Relaxed structures from a DFT study of an O vacancy near the interface of amorphous Al2O3 on amorphous In3GaZn2O8

They can include metastable forms and reference structures, such as a clean host or a free molecule. Learned potentials proposed many of the starting structures, and made any amorphous part.

A periodic cell (Al52Ga10In30O157Zn20), relaxed in r2SCAN:
269
Lattice="11 0 0 0 11 0 0 0 26.1985" pbc="T T T"
O 7.538 9.475 0.238
O 0.33 10.068 0.205
In 8.229 3.525 0.392
In 2.544 3.759 0.632
O 5.534 7.156 0.602
Zn 6.945 0.238 0.832
Zn 3.585 0.351 0.78
O 9.213 5.196 0.996
Ga 5.72 5.269 1.042
O 5.958 3.197 1.143
In 3.466 7.465 1.11
In 9.391 9.115 1.085
O 1.315 7.735 1.161
O 3.841 5.229 1.408
In 0.082 6.033 1.419
Zn 0.036 2.443 1.624
O 9.169 2.259 1.712
O 3.26 9.684 1.739
O 3.271 2.055 1.9
Zn 1.325 9.724 1.964
O 1.02 4.009 2.263
O 5.835 0.129 2.426
O 9.429 7.503 2.411
O 0.847 0.811 2.556
O 8.832 10.544 2.555
O 6.514 5.646 2.744
Zn 8.444 5.742 2.706
In 5.313 2.135 2.794
O 3.934 7.276 3.169
Zn 4.111 5.204 3.413
Ga 10.304 0.118 3.499
Ga 2.319 1.569 3.467
Zn 8.851 2.758 3.536
O 0.553 6.538 3.619
O 0.219 9.463 3.624
In 4.267 9.481 3.578
O 7.144 1.995 3.934
O 9.425 4.534 4.013
Ga 10.17 7.754 4.127
O 4.695 3.545 4.192
O 6.142 8.947 4.196
In 7.247 10.729 4.156
O 3.54 0.407 4.261
In 0.63 4.462 4.32
Zn 2.298 7.148 4.291
O 10.024 1.528 4.597
In 6.397 6.911 4.564
O 2.642 5.316 4.812
O 1.751 2.61 4.876
O 8.516 7.162 5.017
O 2.928 8.745 5.215
Zn 1.159 9.514 5.373
In 6.297 2.904 5.629
O 8.822 10.197 5.572
O 6.826 5.026 5.671
O 10.819 8.136 5.9
Zn 4.28 0.541 6.045
O 6.317 0.528 5.976
In 8.936 5.03 6.063
In 3.131 3.938 6.196
O 0.089 4.885 6.309
O 5.151 6.979 6.274
In 9.152 1.081 6.474
Zn 1.17 1.63 6.523
O 4.492 2.415 6.607
O 8.122 2.992 6.738
O 1.166 10.698 6.846
In 8.842 8.453 6.861
Zn 0.362 6.613 7.068
In 3.876 8.293 7.135
Zn 5.855 5.524 7.317
O 10.608 2.013 7.523
O 4.274 10.328 7.586
O 2.1 2.898 7.722
O 9.341 6.472 7.654
O 1.766 7.814 7.861
O 7.154 8.795 8.044
In 6.396 10.805 7.999
O 4.153 4.775 8.059
Ga 0.912 9.529 8.214
O 8.333 0.593 8.368
In 3.976 2.604 8.701
In 7.761 2.817 8.849
O 10.15 9.212 8.778
O 5.93 1.773 8.895
O 6.81 4.862 8.909
In 0.364 3.103 9.08
Zn 8.605 5.649 9.248
O 4.36 8.099 9.269
O 9.426 3.905 9.691
Zn 2.218 7.546 9.799
O 3.227 1.087 9.9
O 1.76 9.703 9.853
In 3.902 10.143 9.87
In 4.794 5.273 10.038
In 6.548 8.265 10.005
In 9.264 0.113 10.145
O 6.011 10.32 10.188
O 1.819 3.862 10.349
Ga 10.118 8.104 10.324
O 10.817 1.424 10.38
O 8.473 7.247 10.408
Zn 1.489 0.557 10.618
O 0.471 6.941 10.595
O 4.604 3.307 10.706
Zn 5.932 1.593 10.894
O 7.939 1.695 10.859
O 3.155 6.38 11.018
O 5.982 6.534 11.168
O 9.823 9.556 11.509
Ga 2.979 2.945 11.586
In 9.259 2.947 11.819
In 1.367 5.387 11.841
Zn 7.845 6.38 12.107
O 3.611 9.609 12.107
O 2.105 1.468 12.245
In 4.399 7.613 12.229
O 10.887 3.944 12.42
O 8.014 4.551 12.6
O 6.212 8.675 12.562
O 5.277 1.3 12.683
Zn 5.423 10.414 12.849
O 2.875 4.232 12.872
O 10.007 1.387 13.299
Ga 9.9 8.981 13.281
O 8.661 7.6 13.463
Ga 0.845 1.35 13.573
In 2.138 9.989 13.572
O 0.63 8.426 13.731
O 0.795 5.692 13.969
O 3.686 7.047 14.015
Al 10.986 4.164 14.149
Zn 4.024 5.049 14.09
Ga 5.817 2.181 14.172
O 5.689 4.028 14.209
Al 7.556 4.236 14.272
O 7.651 2.437 14.462
In 7.053 8.458 14.513
O 0.933 2.79 14.738
O 6.313 10.4 14.661
O 9.498 9.962 14.823
Al 0.748 7.105 14.919
O 9.472 4.431 15.068
In 9.114 1.107 15.199
O 7.325 5.701 15.377
O 2.988 9.29 15.493
Al 3.663 7.535 15.792
O 5.222 1.582 15.876
O 10.21 7.241 15.851
O 5.627 7.65 15.937
Al 9.012 5.926 15.975
O 4.075 5.696 16.08
Al 6.122 0.069 16.247
O 1.942 6.826 16.152
Al 9.765 8.946 16.274
O 2.947 3.444 16.401
Al 5.801 5.808 16.422
Al 1.253 2.583 16.512
Al 1.972 10.313 16.481
O 8.082 8.493 16.59
O 10.396 2 16.713
Al 2.402 5.133 16.692
O 7.798 0.396 16.762
O 2.043 1.009 16.77
Al 4.526 2.86 16.938
O 0.337 9.644 16.935
O 0.61 4.283 17.029
O 5.776 4.122 17.238
Al 9.808 3.558 17.363
O 5.479 9.843 17.364
Al 6.56 8.276 17.457
O 8.902 5.137 17.562
O 8.076 2.848 17.834
O 3.822 7.751 17.846
O 6.63 6.406 17.967
Al 7.288 4.401 18.126
O 2.638 10.186 18.198
Al 7.917 1.193 18.329
O 4.217 1.958 18.42
Al 4.153 9.353 18.397
O 2.502 5.295 18.453
Al 2.557 1.101 18.692
O 1.431 2.522 18.718
Al 0.78 9.574 18.71
Al 2.694 6.947 18.94
Al 1.068 4.349 19.049
O 6.481 0.582 19.182
O 10.222 3.471 19.181
O 1.305 7.977 19.179
O 6.803 8.56 19.229
O 10.118 9.077 19.288
O 9.331 0.843 19.351
O 0.817 0.179 19.523
Al 10.887 1.817 19.485
O 0.013 5.742 19.455
Al 7.188 6.819 19.679
O 7.487 4.716 19.876
Al 9.412 5.022 19.945
Al 10.63 7.415 19.925
Al 5.072 1.53 19.956
O 8.893 6.802 20.041
O 4.526 9.351 20.168
Al 6.37 9.993 20.311
Al 9.441 10.338 20.281
O 3.341 0.86 20.383
O 3.414 6.783 20.543
O 1.817 4.283 20.871
O 5.913 6.393 20.858
O 5.886 2.829 20.957
O 7.949 10.213 21.104
O 0.439 1.886 21.229
Al 6.114 4.636 21.304
Al 4.806 7.752 21.324
O 5.543 0.362 21.394
Al 0.944 0.182 21.453
O 2.058 9.813 21.538
Al 3.774 10.478 21.497
O 9.803 4.632 21.634
Al 2.911 5.48 21.611
O 0.112 7.431 21.636
O 10.402 10.398 21.731
O 6.153 8.775 21.983
Al 1.342 3.084 22.071
O 4.336 4.572 22.186
Al 6.472 1.681 22.301
Al 1.672 8.144 22.393
Al 0.078 5.748 22.527
O 3.594 8.273 22.59
O 8.138 2.27 22.682
Al 7.526 9.567 22.69
O 7.152 4.843 22.819
O 1.861 6.286 22.78
O 2.738 2.405 22.987
Al 8.776 4.058 22.958
O 0.609 4.03 23.32
O 3.949 10.91 23.304
O 0.989 0.416 23.422
Al 10.433 10.001 23.435
Al 4.11 3.402 23.501
O 8.96 8.9 23.486
O 6.997 0.079 23.585
O 5.554 2.386 23.682
O 9.812 5.883 23.791
Al 2.619 0.862 23.881
O 0.721 8.8 23.863
O 4.972 6.429 24.05
Al 6.518 5.755 24.224
Al 4.106 7.893 24.219
Al 8.5 1.486 24.265
Al 9.219 7.373 24.431
Al 5.376 10.795 24.366
O 9.805 0.321 24.567
O 9.301 3.349 24.589
O 7.516 7.111 24.835
O 5.346 9.088 24.818
Al 0.028 3.86 24.955
O 3.971 3.392 25.284
O 2.779 8.032 25.35
Al 0.497 0.613 25.372
O 2.314 0.626 25.558
Al 5.647 2.583 25.591
O 6.555 4.601 25.565
Al 0.985 8.405 25.631
O 7.425 1.78 25.66
O 5.148 0.765 25.834
O 10.229 7.769 25.814
Al 6.515 8.208 25.828
O 0.418 2.34 25.858
O 0.984 4.962 25.953

A periodic cell (Al52Ga10In30O157Zn20), relaxed in r2SCAN:
269
Lattice="11 0 0 0 11 0 0 0 26.1985" pbc="T T T"
O 7.537 9.473 0.238
O 0.325 10.067 0.203
In 8.229 3.518 0.391
In 2.548 3.755 0.632
O 5.536 7.159 0.605
Zn 6.932 0.234 0.816
Zn 3.58 0.349 0.772
O 9.219 5.186 0.991
Ga 5.724 5.271 1.038
O 5.962 3.191 1.139
In 3.465 7.462 1.105
In 9.391 9.111 1.082
O 1.313 7.734 1.155
O 3.846 5.225 1.408
In 0.084 6.031 1.409
Zn 0.04 2.432 1.619
O 9.172 2.25 1.709
O 3.263 9.681 1.733
O 3.275 2.047 1.9
Zn 1.329 9.722 1.958
O 1.028 3.996 2.256
O 5.84 0.119 2.424
O 9.438 7.495 2.406
O 0.853 0.806 2.56
O 8.844 10.532 2.564
O 6.523 5.642 2.739
Zn 8.454 5.731 2.701
In 5.321 2.126 2.788
O 3.939 7.273 3.163
Zn 4.124 5.199 3.414
Ga 10.315 0.11 3.506
Ga 2.328 1.562 3.47
Zn 8.861 2.746 3.533
O 0.567 6.529 3.61
O 0.231 9.454 3.623
In 4.28 9.475 3.567
O 7.154 1.984 3.93
O 9.437 4.523 4.005
Ga 10.186 7.746 4.12
O 4.707 3.536 4.186
O 6.153 8.941 4.195
In 7.26 10.721 4.151
O 3.545 0.395 4.261
In 0.644 4.455 4.307
Zn 2.31 7.141 4.288
O 10.036 1.521 4.605
In 6.417 6.905 4.556
O 2.654 5.307 4.812
O 1.761 2.602 4.884
O 8.537 7.152 5.015
O 2.941 8.739 5.213
Zn 1.176 9.512 5.367
In 6.301 2.894 5.622
O 8.833 10.19 5.578
O 6.847 5.012 5.661
O 10.842 8.122 5.896
Zn 4.288 0.528 6.043
O 6.324 0.52 5.969
In 8.955 5.014 6.055
In 3.124 3.931 6.206
O 0.11 4.869 6.297
O 5.159 6.956 6.253
In 9.169 1.069 6.482
Zn 1.169 1.634 6.534
O 4.49 2.405 6.599
O 8.127 2.977 6.739
O 1.156 10.697 6.842
In 8.872 8.436 6.858
Zn 0.382 6.593 7.06
In 3.894 8.274 7.122
Zn 5.873 5.51 7.3
O 10.606 2.035 7.534
O 4.288 10.313 7.587
O 9.362 6.443 7.652
O 2.111 2.881 7.754
O 1.787 7.789 7.852
O 4.168 4.762 8.047
O 7.168 8.773 8.013
In 6.429 10.787 7.978
Ga 0.924 9.504 8.195
O 8.363 0.581 8.384
In 4 2.586 8.695
In 7.767 2.81 8.843
O 10.174 9.173 8.765
O 5.944 1.754 8.874
O 6.829 4.855 8.899
In 0.37 3.064 9.119
O 4.404 8.057 9.243
Zn 8.624 5.638 9.251
O 9.426 3.889 9.766
Zn 2.216 7.53 9.795
O 1.798 9.67 9.823
In 3.941 10.111 9.853
O 3.293 1.083 9.961
In 4.811 5.298 10.01
In 6.571 8.251 9.974
In 9.283 0.128 10.18
O 6.054 10.311 10.159
Ga 10.132 8.09 10.324
O 10.892 1.375 10.407
O 1.8 3.833 10.406
O 8.484 7.236 10.403
Zn 1.554 0.481 10.644
O 0.469 6.897 10.59
O 4.636 3.33 10.686
O 7.923 1.697 10.844
Zn 5.925 1.508 10.862
O 3.165 6.369 11.011
O 5.993 6.54 11.166
O 9.815 9.544 11.496
Ga 3.054 2.926 11.583
In 1.397 5.371 11.843
In 9.112 3.008 11.864
O 3.646 9.618 12.047
Zn 7.819 6.465 12.136
In 4.402 7.629 12.221
O 2.133 1.463 12.284
O 10.938 3.684 12.538
O 6.221 8.674 12.58
O 5.287 1.306 12.672
O 8.072 4.644 12.684
O 2.859 4.196 12.898
Zn 5.387 10.407 12.875
O 9.904 1.315 13.223
Ga 0.636 1.904 13.19
Ga 9.902 9.02 13.285
O 8.662 7.633 13.489
In 2.144 10.118 13.551
O 0.616 8.475 13.73
O 0.64 5.765 13.837
O 3.714 7.008 13.996
Zn 4.043 5.038 14.088
Ga 5.84 2.173 14.167
O 5.701 4.022 14.197
Al 10.927 4.25 14.245
Al 7.542 4.265 14.33
O 7.677 2.459 14.451
In 7.045 8.477 14.53
O 6.298 10.418 14.668
O 0.866 2.854 14.763
O 9.462 9.969 14.842
Al 0.721 7.139 14.874
In 9.136 1.097 15.197
O 9.438 4.467 15.171
O 7.299 5.715 15.423
O 3.022 9.25 15.53
Al 3.654 7.525 15.771
O 5.236 1.599 15.875
O 10.218 7.25 15.864
O 5.62 7.657 15.953
O 4.071 5.69 16.086
Al 8.965 6 16.054
O 1.926 6.771 16.068
Al 6.114 0.077 16.26
Al 9.768 8.951 16.283
O 2.936 3.437 16.387
Al 1.977 10.307 16.437
Al 1.239 2.57 16.51
Al 5.778 5.824 16.462
O 8.091 8.438 16.606
O 10.379 2.004 16.717
Al 2.397 5.123 16.688
O 7.796 0.394 16.761
O 2.034 1.004 16.764
Al 4.515 2.864 16.936
O 0.336 9.648 16.923
O 0.599 4.288 17.016
Al 9.793 3.582 17.343
O 5.758 4.129 17.258
O 5.48 9.846 17.376
Al 6.553 8.28 17.469
O 8.888 5.166 17.622
O 8.066 2.864 17.817
O 3.807 7.734 17.851
O 6.61 6.413 17.994
Al 7.27 4.404 18.149
O 2.625 10.187 18.188
Al 7.913 1.206 18.321
O 4.205 1.955 18.412
O 2.489 5.295 18.446
Al 4.133 9.345 18.381
Al 2.544 1.094 18.677
O 1.423 2.525 18.702
Al 0.784 9.58 18.692
Al 2.684 6.942 18.949
Al 1.056 4.351 19.045
O 6.476 0.599 19.175
O 10.217 3.478 19.168
O 1.298 7.981 19.173
O 6.807 8.57 19.236
O 9.323 0.852 19.343
O 10.114 9.083 19.272
O 0.808 0.183 19.512
Al 10.878 1.823 19.472
O 0.01 5.75 19.453
Al 7.183 6.832 19.697
Al 5.06 1.536 19.949
O 7.475 4.716 19.894
Al 9.404 5.03 19.929
Al 10.625 7.424 19.921
O 8.887 6.811 20.049
O 4.516 9.352 20.157
Al 6.362 10.005 20.303
Al 9.435 10.342 20.268
O 3.327 0.865 20.377
O 3.406 6.78 20.548
O 1.812 4.283 20.866
O 5.906 6.4 20.869
O 5.871 2.834 20.956
O 7.942 10.223 21.096
O 0.433 1.888 21.217
Al 6.108 4.64 21.309
Al 4.797 7.76 21.32
Al 0.94 0.184 21.436
O 5.534 0.367 21.384
O 2.053 9.814 21.532
Al 3.767 10.483 21.485
O 9.799 4.636 21.622
Al 2.903 5.479 21.616
O 0.108 7.437 21.631
O 10.398 10.399 21.718
O 6.143 8.784 21.98
Al 1.334 3.084 22.065
O 4.329 4.575 22.191
Al 6.467 1.683 22.294
Al 1.667 8.146 22.389
Al 0.069 5.75 22.515
O 3.586 8.271 22.59
O 8.132 2.275 22.675
Al 7.521 9.571 22.68
O 7.147 4.845 22.822
O 1.849 6.286 22.78
O 2.73 2.406 22.985
Al 8.775 4.067 22.953
O 0.6 4.028 23.314
O 3.943 10.909 23.295
O 0.98 0.417 23.413
Al 10.429 10.005 23.423
Al 4.104 3.4 23.5
O 8.955 8.902 23.477
O 6.99 0.081 23.576
O 5.549 2.384 23.679
O 9.799 5.883 23.779
Al 2.611 0.858 23.872
O 0.717 8.805 23.859
O 4.967 6.429 24.06
Al 6.515 5.757 24.225
Al 4.102 7.894 24.217
Al 8.499 1.492 24.256
Al 9.215 7.376 24.422
Al 5.37 10.795 24.355
O 9.8 0.321 24.56
O 9.298 3.348 24.585
O 7.513 7.114 24.832
O 5.342 9.089 24.817
Al 0.027 3.854 24.951
O 3.969 3.388 25.283
O 2.775 8.033 25.347
Al 0.491 0.609 25.364
O 2.31 0.62 25.549
Al 5.646 2.58 25.587
O 6.556 4.603 25.566
Al 0.982 8.405 25.625
O 7.423 1.778 25.652
O 5.146 0.761 25.829
O 10.227 7.766 25.806
Al 6.512 8.209 25.824
O 0.415 2.334 25.853
O 0.986 4.956 25.949

A periodic cell (Al52Ga10In30O157Zn20, charge +1, net moment 1 μB), relaxed in r2SCAN:
269
Lattice="11 0 0 0 11 0 0 0 26.1985" pbc="T T T"
O 7.53 9.474 0.248
O 0.323 10.07 0.21
In 8.231 3.518 0.396
In 2.545 3.758 0.636
O 5.53 7.155 0.608
Zn 6.916 0.234 0.816
Zn 3.575 0.352 0.776
O 9.213 5.189 1.001
Ga 5.721 5.27 1.046
O 5.963 3.197 1.149
In 3.461 7.46 1.111
In 9.386 9.113 1.089
O 1.31 7.736 1.164
O 3.844 5.223 1.42
In 0.08 6.034 1.416
Zn 0.039 2.445 1.619
O 9.173 2.251 1.719
O 3.262 9.681 1.738
O 3.278 2.05 1.91
Zn 1.328 9.72 1.96
O 1.027 4.003 2.268
O 5.834 0.121 2.436
O 9.437 7.498 2.418
O 0.853 0.814 2.558
O 8.843 10.532 2.576
Zn 8.447 5.737 2.706
In 5.322 2.131 2.794
O 6.516 5.641 2.755
O 3.94 7.272 3.173
Zn 4.118 5.194 3.421
Ga 10.32 0.12 3.496
Ga 2.325 1.563 3.472
Zn 8.861 2.749 3.541
O 0.568 6.534 3.63
O 0.232 9.46 3.632
In 4.282 9.478 3.567
O 7.155 1.983 3.942
O 9.434 4.527 4.014
Ga 10.187 7.753 4.129
O 4.696 3.529 4.207
O 6.151 8.938 4.204
In 7.257 10.717 4.15
O 3.523 0.385 4.275
In 0.641 4.459 4.318
Zn 2.314 7.141 4.296
O 10.043 1.519 4.615
In 6.407 6.905 4.567
O 2.654 5.309 4.834
O 1.758 2.599 4.894
O 8.534 7.15 5.029
O 2.956 8.735 5.229
Zn 1.188 9.513 5.357
In 6.3 2.887 5.631
O 8.815 10.184 5.597
O 6.835 5.006 5.679
O 10.844 8.131 5.911
Zn 4.27 0.531 6.048
O 6.302 0.51 5.969
In 8.946 5.026 6.054
In 3.13 3.909 6.199
O 0.1 4.851 6.317
O 5.188 6.982 6.3
In 9.165 1.064 6.478
Zn 1.167 1.615 6.525
O 4.492 2.399 6.626
O 8.14 2.971 6.742
O 1.224 10.68 6.847
In 8.865 8.433 6.861
Zn 0.384 6.588 7.052
In 3.894 8.292 7.136
Zn 5.86 5.499 7.314
O 10.624 1.925 7.592
O 4.269 10.344 7.634
O 9.361 6.451 7.659
O 2.109 2.865 7.762
O 1.796 7.777 7.865
O 7.17 8.791 8.039
In 6.417 10.794 7.976
O 4.172 4.749 8.087
Ga 0.944 9.49 8.189
O 8.346 0.58 8.383
In 3.985 2.593 8.723
In 7.766 2.795 8.836
O 10.196 9.186 8.788
O 5.926 1.742 8.874
O 6.848 4.835 8.909
In 0.378 3.039 9.122
Zn 8.639 5.634 9.254
O 4.367 8.085 9.284
O 9.44 3.876 9.755
Zn 2.293 7.473 9.782
O 1.813 9.7 9.823
In 3.934 10.147 9.863
In 4.89 5.229 10.044
In 6.582 8.263 9.98
In 9.301 0.106 10.145
O 3.272 1.151 10.136
O 6.035 10.32 10.201
Ga 10.194 8.07 10.331
O 8.528 7.247 10.4
O 10.867 1.396 10.475
O 1.845 3.658 10.46
O 0.543 6.88 10.599
Zn 1.485 0.445 10.661
O 4.696 3.285 10.727
O 7.927 1.673 10.841
Zn 5.95 1.529 10.874
O 3.223 6.285 11.023
O 6.037 6.545 11.15
O 9.88 9.55 11.491
Ga 3.129 2.691 11.611
In 9.098 3.007 11.843
In 1.483 5.269 11.814
O 3.686 9.584 12.049
Zn 7.874 6.479 12.121
In 4.447 7.581 12.215
O 2.064 1.206 12.459
O 10.927 3.71 12.518
O 8.036 4.641 12.625
O 6.241 8.66 12.579
O 5.219 1.312 12.678
Zn 5.477 10.417 12.832
O 2.87 4.004 12.91
O 9.893 1.32 13.233
Ga 0.59 1.984 13.164
Ga 9.901 9.066 13.283
O 8.691 7.66 13.476
In 2.262 10.009 13.505
O 0.653 8.562 13.736
O 0.705 5.791 13.793
O 3.663 7.005 13.972
Zn 3.982 4.995 14.08
Ga 5.816 2.2 14.16
O 5.687 4.047 14.175
Al 10.929 4.305 14.226
Al 7.537 4.292 14.29
O 7.657 2.48 14.425
In 7.055 8.464 14.533
O 6.327 10.422 14.652
O 0.84 2.891 14.752
Al 0.742 7.164 14.842
O 9.489 9.996 14.85
O 9.411 4.535 15.063
In 9.111 1.127 15.2
O 7.28 5.756 15.375
O 2.987 9.299 15.467
O 10.226 7.267 15.814
Al 3.649 7.524 15.763
O 5.222 1.603 15.86
O 5.597 7.669 15.932
Al 8.956 6.022 16.009
O 4.056 5.694 16.064
O 1.922 6.8 16.06
Al 6.114 0.086 16.244
Al 9.773 8.957 16.28
O 2.923 3.448 16.378
Al 5.77 5.825 16.433
Al 1.221 2.587 16.499
Al 1.971 10.307 16.479
O 8.093 8.428 16.587
O 2.007 1.008 16.709
O 10.362 2.031 16.703
Al 2.378 5.136 16.685
O 7.789 0.407 16.759
Al 4.504 2.869 16.929
O 0.34 9.643 16.935
O 0.583 4.308 17.002
O 5.759 4.132 17.227
Al 9.787 3.587 17.38
O 5.475 9.849 17.351
Al 6.549 8.282 17.458
O 8.872 5.164 17.561
O 8.06 2.867 17.836
O 3.779 7.766 17.819
O 6.597 6.42 17.972
Al 7.264 4.414 18.133
O 2.64 10.21 18.184
Al 7.904 1.208 18.33
O 4.196 1.962 18.405
O 2.478 5.313 18.438
Al 4.146 9.36 18.388
Al 2.539 1.107 18.692
O 1.411 2.532 18.68
Al 0.769 9.588 18.714
Al 2.679 6.959 18.944
Al 1.054 4.364 19.058
O 6.465 0.594 19.171
O 10.214 3.489 19.181
O 1.293 7.991 19.178
O 6.794 8.573 19.224
O 9.323 0.856 19.343
O 10.105 9.092 19.279
O 0.816 0.196 19.51
Al 10.876 1.828 19.482
O 10.997 5.758 19.452
Al 7.173 6.832 19.688
O 7.474 4.735 19.877
Al 10.616 7.431 19.929
Al 5.058 1.542 19.95
Al 9.396 5.041 19.956
O 8.879 6.82 20.044
O 4.511 9.358 20.158
Al 6.356 10.004 20.312
Al 9.427 10.351 20.279
O 3.328 0.876 20.378
O 3.406 6.788 20.537
O 1.811 4.287 20.859
O 5.9 6.404 20.864
O 5.875 2.84 20.95
O 7.936 10.227 21.101
O 0.436 1.898 21.217
Al 6.099 4.646 21.313
Al 4.793 7.761 21.327
O 5.53 0.374 21.386
Al 0.937 0.194 21.458
O 2.05 9.822 21.529
Al 3.764 10.492 21.491
O 9.794 4.642 21.636
Al 2.901 5.487 21.61
O 0.1 7.444 21.637
O 10.395 10.408 21.724
O 6.139 8.79 21.973
Al 1.336 3.093 22.07
O 4.325 4.58 22.186
Al 6.462 1.69 22.299
Al 1.663 8.154 22.393
Al 0.067 5.759 22.531
O 3.582 8.277 22.591
O 8.129 2.276 22.68
Al 7.515 9.574 22.687
O 7.143 4.849 22.822
O 1.849 6.293 22.774
O 2.731 2.416 22.986
Al 8.767 4.065 22.962
O 0.603 4.039 23.318
O 3.941 10.917 23.299
O 0.983 0.429 23.411
Al 10.42 10.004 23.429
Al 4.103 3.412 23.505
O 8.949 8.903 23.481
O 6.986 0.084 23.581
O 5.547 2.395 23.681
O 9.802 5.888 23.794
Al 2.612 0.871 23.879
O 0.714 8.812 23.863
O 4.964 6.432 24.053
Al 6.51 5.758 24.229
Al 4.096 7.895 24.22
Al 8.494 1.489 24.262
Al 9.209 7.379 24.433
Al 5.366 10.797 24.362
O 9.8 0.322 24.563
O 9.297 3.352 24.59
O 7.507 7.114 24.839
O 5.338 9.091 24.819
Al 0.025 3.861 24.954
O 3.967 3.394 25.288
Al 0.489 0.613 25.371
O 2.77 8.031 25.352
O 2.306 0.624 25.554
Al 5.646 2.591 25.59
O 6.55 4.6 25.568
Al 0.979 8.409 25.631
O 7.421 1.781 25.659
O 5.144 0.768 25.834
O 10.223 7.772 25.814
Al 6.506 8.21 25.831
O 0.413 2.34 25.856
O 0.983 4.959 25.957
